Relaxed structures from a DFT study of the gas-phase abstraction Ir(acac)(cod) + OH → Ir(CH3C(O)CHC(CH2)O)(cod) + H2O; acac: acetylacetonate, cod: 1,5-cyclooctadiene

They can include metastable forms and fragments. Learned potentials proposed many of the starting structures.

The reactants' complex (13 C, 20 H, 1 Ir and 3 O atoms, doublet), relaxed in ωB97X-D3(BJ):
37
pbc="F F F"
Ir -0.061 -0.869 0.437
C -4.055 0.877 0.608
H -3.833 1.486 1.498
H -4.681 1.454 -0.084
H -4.609 -0.01 0.951
C -2.755 0.43 -0.02
O -2.006 -0.244 0.763
C -2.493 0.755 -1.356
H -3.253 1.337 -1.878
C -1.383 0.319 -2.119
C -1.344 0.653 -3.595
H -0.402 1.177 -3.819
H -1.34 -0.286 -4.169
H -2.193 1.271 -3.914
O -0.4 -0.348 -1.698
C 0.537 0.598 1.827
H -0.362 1 2.308
C 0.816 1.072 0.518
H 0.109 1.8 0.105
C 2.221 1.102 -0.083
H 2.303 1.965 -0.761
H 2.96 1.281 0.713
C 2.549 -0.186 -0.864
H 3.639 -0.369 -0.886
H 2.228 -0.064 -1.908
C 1.828 -1.408 -0.324
H 1.641 -2.205 -1.051
C 1.762 -1.761 1.043
H 1.509 -2.804 1.261
C 2.492 -0.99 2.139
H 3.393 -0.52 1.718
H 2.849 -1.701 2.899
C 1.578 0.057 2.794
H 1.037 -0.411 3.632
H 2.167 0.886 3.227
O -0.748 -2.692 0.117
H -1.7 -2.651 -0.028
